Relaxed surfaces of Rh2HfIn (I4/mmm)

Miller indices refer to the conventional cell with roughly a = 4.4 Å, c = 7.0 Å. A slab's termination, or an adsorbate's site, needn't be the most stable one. Unless it was free, the lattice is the bulk crystal's, which may come from another functional.

A (112) slab (7 Hf, 7 In and 14 Rh atoms), relaxed in r2SCAN:
28
Lattice="4.6673 0 0 0 6.1572 0 0 0 28.8833" pbc="T T F"
In 0.35 3.079 7.216
Hf 0.37 0 7.628
Rh 2.683 1.591 7.655
Rh 2.683 4.566 7.655
In 2.736 0 9.834
Rh 0.383 1.552 9.794
Hf 2.744 3.079 9.779
Rh 0.383 4.605 9.794
Hf 0.598 0 12.124
Rh 2.921 1.539 12.129
In 0.601 3.079 12.126
Rh 2.921 4.618 12.129
In 3.243 0 14.442
Rh 0.909 1.541 14.442
Hf 3.243 3.079 14.442
Rh 0.909 4.616 14.442
Hf 1.22 0 16.759
Rh 3.564 1.539 16.754
In 1.217 3.079 16.758
Rh 3.564 4.618 16.754
In 3.749 0 19.05
Rh 1.434 1.552 19.089
Hf 3.742 3.079 19.104
Rh 1.434 4.605 19.089
Rh 3.802 1.591 21.228
Rh 3.802 4.566 21.228
Hf 1.447 0 21.256
In 1.468 3.079 21.667

A (100) slab (7 Hf, 7 In and 14 Rh atoms), relaxed in r2SCAN:
28
Lattice="4.3538 0 0 0 7.0159 0 0 0 28.0613" pbc="T T F"
In 0 3.508 7.172
Hf 0 0 7.543
Rh 2.177 1.776 7.632
Rh 2.177 5.24 7.632
Hf 2.177 3.508 9.608
In 2.177 0 9.687
Rh 0 1.739 9.667
Rh 0 5.277 9.667
In 0 3.508 11.833
Hf 0 0 11.85
Rh 2.177 1.753 11.863
Rh 2.177 5.263 11.863
In 2.177 0 14.031
Rh 0 1.76 14.031
Hf 2.177 3.508 14.031
Rh 0 5.256 14.031
Hf 0 0 16.211
Rh 2.177 1.753 16.198
In 0 3.508 16.229
Rh 2.177 5.263 16.198
In 2.177 0 18.374
Rh 0 1.739 18.394
Rh 0 5.277 18.394
Hf 2.177 3.508 18.454
Rh 2.177 1.776 20.429
Rh 2.177 5.24 20.429
Hf 0 0 20.518
In 0 3.508 20.889

A (213) slab (14 Hf, 14 In and 28 Rh atoms), relaxed in r2SCAN:
56
Lattice="9.3346 0 0 2.0307 9.5212 0 0 0 25.4744" pbc="T T F"
In 5.073 8.895 7.514
Rh 0.788 0.919 8.063
Rh 5.228 0.944 8.098
Hf 7.739 2.331 8.43
Hf 3.017 2.364 8.444
In 2.964 5.434 8.733
In 7.617 5.436 8.731
Rh 5.335 3.923 8.833
Rh 9.952 3.912 8.821
Rh 5.254 6.885 9.435
Rh 9.924 6.79 9.462
Hf 2.848 8.368 9.693
Hf 7.579 8.367 9.682
Rh 7.795 0.339 10.091
Rh 3.141 0.346 10.184
In 0.775 1.839 10.559
In 5.448 1.848 10.569
Rh 3.063 3.357 10.904
Rh 7.736 3.363 10.863
Hf 5.387 4.857 11.228
Hf 10.058 4.864 11.231
Rh 3.019 6.315 11.576
Rh 7.669 6.327 11.565
In 5.338 7.804 11.993
In 10 7.814 11.966
Rh 2.982 9.3 12.337
Rh 7.645 9.294 12.337
Hf 7.909 1.297 12.713
Hf 3.243 1.302 12.761
Rh 0.866 2.82 13.138
Rh 5.538 2.826 13.138
In 3.183 4.306 13.508
In 7.845 4.316 13.481
Rh 5.514 5.793 13.91
Rh 10.164 5.805 13.898
Hf 3.126 7.256 14.244
Hf 7.796 7.263 14.246
Rh 5.447 8.757 14.612
Rh 10.12 8.763 14.57
In 1.043 0.759 14.915
In 5.704 0.751 14.905
Rh 8.011 2.252 15.291
Rh 3.357 2.26 15.384
Hf 1.001 3.752 15.782
Hf 5.604 3.753 15.793
Rh 7.929 5.235 16.039
Rh 3.259 5.33 16.012
Rh 7.848 8.196 16.642
In 5.566 6.683 16.743
In 10.219 6.686 16.742
Rh 3.231 8.207 16.654
Hf 8.135 0.235 17.031
Hf 3.413 0.267 17.045
Rh 1.03 1.679 17.411
Rh 5.924 1.655 17.376
In 8.11 3.224 17.96

A (110) slab (10 Hf, 10 In and 20 Rh atoms), relaxed in r2SCAN:
40
Lattice="6.1572 0 0 0 7.0159 0 0 0 30.3929" pbc="T T F"
Rh 1.539 5.262 7.782
Rh 4.618 5.262 7.782
In 3.079 0.206 8.791
In 0 3.302 8.791
Hf 3.079 3.661 9.105
Hf 0 6.863 9.105
Rh 1.539 1.754 10.502
Rh 4.618 1.754 10.502
Rh 1.539 5.262 10.652
Rh 4.618 5.262 10.652
In 0 0.04 12.136
Hf 3.079 0.009 12.077
Hf 0 3.499 12.077
In 3.079 3.468 12.136
Rh 1.539 1.754 13.657
Rh 4.618 1.754 13.657
Rh 1.539 5.262 13.655
Rh 4.618 5.262 13.655
Hf 0 0 15.196
In 3.079 0 15.196
In 0 3.508 15.196
Hf 3.079 3.508 15.196
Rh 1.539 1.754 16.738
Rh 4.618 1.754 16.738
Rh 1.539 5.262 16.736
Rh 4.618 5.262 16.736
Hf 0 3.517 18.315
In 3.079 3.548 18.257
In 0 6.976 18.257
Hf 3.079 7.007 18.315
Rh 1.539 1.754 19.741
Rh 4.618 1.754 19.741
Rh 1.539 5.262 19.891
Rh 4.618 5.262 19.891
Hf 0 0.153 21.288
Hf 3.079 3.355 21.288
In 0 3.714 21.602
In 3.079 6.81 21.602
Rh 1.539 1.754 22.611
Rh 4.618 1.754 22.611
